Relaxed crystal structures

Lu2CdO4 (Pnma), relaxed in r2SCAN:
{"group": "Pnma", "cell": {"a": 9.525, "b": 3.31, "c": 11.543}, "sites": [["Cd", "4c", 0.7527, 0.25, 0.6376], ["Lu", "4c", 0.4309, 0.25, 0.1152], ["Lu", "4c", 0.4106, 0.25, 0.6131], ["O", "4c", 0.2196, 0.25, 0.1787], ["O", "4c", 0.1349, 0.25, 0.4892], ["O", "4c", 0.4857, 0.25, 0.7901], ["O", "4c", 0.4238, 0.25, 0.4167]]}
